Relaxed crystal structures

FeVO4 (I-4), relaxed in PBE+U:
{"group": "I-4", "cell": {"a": 5.833, "c": 8.278}, "sites": [["Fe", "2a", 0, 0, 0], ["V", "2c", 0, 0.5, 0.25], ["O", "8g", 0.0209, 0.2606, 0.1303]]}

Fe2V4O13 (P4/mmm), relaxed in r2SCAN+U:
{"group": "P4/mmm", "cell": {"a": 7.554, "c": 7.431}, "sites": [["Fe", "2g", 0, 0, 0.2373], ["V", "4k", 0.2689, 0.2689, 0.5], ["O", "1a", 0, 0, 0], ["O", "4o", 0.2318, 0.5, 0.5], ["O", "8r", 0.1784, 0.1784, 0.3193]]}

FeMo2O7 (P21/c), relaxed in r2SCAN+U:
{"group": "P2_1/n", "cell": {"a": 8.957, "b": 7.371, "c": 5.667, "beta": 91.39}, "sites": [["Fe", "2a", 0, 0, 0], ["Mo", "4e", 0.381, 0.2095, 0.9799], ["O", "2b", 0.5, 0, 0], ["O", "4e", 0.1978, 0.1518, 0.0362], ["O", "4e", 0.4442, 0.363, 0.1905], ["O", "4e", 0.3898, 0.3074, 0.6997]]}

Fe2V4O13 (C2), relaxed in r2SCAN+U:
{"group": "C2", "cell": {"a": 18.626, "b": 9.344, "c": 5.047, "beta": 97.17}, "sites": [["Fe", "4c", 0.8089, 0, 0.4017], ["V", "4c", 0.9064, 0.1545, -0.029], ["V", "4c", 0.7627, 0.3036, 0.1037], ["O", "4c", 0.8748, 0.1083, 0.6579], ["O", "4c", 0.8899, 0.0219, 0.1706], ["O", "4c", 0.7574, 0.933, 0.687], ["O", "4c", 0.7841, 0.827, 0.2005], ["O", "4c", 0.7463, 0.1389, 0.2272], ["O", "4c", 0.8572, 0.303, 0.0662], ["O", "2a", 0, 0.1936, 0]]}

Fe2V2O5(PO4)2 (C2), relaxed in r2SCAN+U:
{"group": "C2", "cell": {"a": 18.112, "b": 8.909, "c": 4.918, "beta": 96.35}, "sites": [["Fe", "4c", 0.805, 0, 0.3975], ["V", "4c", 0.9051, 0.1672, 0.9703], ["P", "4c", 0.7606, 0.3067, 0.1086], ["O", "4c", 0.874, 0.1217, 0.651], ["O", "4c", 0.8916, 0.0228, 0.1658], ["O", "4c", 0.7565, 0.9326, 0.7009], ["O", "4c", 0.7791, 0.8247, 0.1783], ["O", "4c", 0.7441, 0.1521, 0.2248], ["O", "4c", 0.8471, 0.3132, 0.0822], ["O", "2a", 0, 0.2199, 0]]}

Fe2V4O13 (P-1), relaxed in PBEsol:
{"group": "P-1", "cell": {"a": 5.149, "b": 7.371, "c": 9.678, "alpha": 82.07, "beta": 79.4, "gamma": 93.36}, "sites": [["Fe", "2i", 0.2667, 0.6915, 0.3161], ["V", "2i", 0.1548, 1.0149, 0.8201], ["V", "2i", 0.2335, 0.6133, 0.6789], ["O", "1a", 0, 0, 0], ["O", "2i", 0.0479, 0.9017, 0.282], ["O", "2i", 0.2286, 0.7962, 0.7826], ["O", "2i", 0.0189, 0.5484, 0.2467], ["O", "2i", 0.2041, 0.6955, 0.5103], ["O", "2i", 0.5194, 0.5161, 0.6741], ["O", "2i", 0.437, 0.1535, 0.788]]}
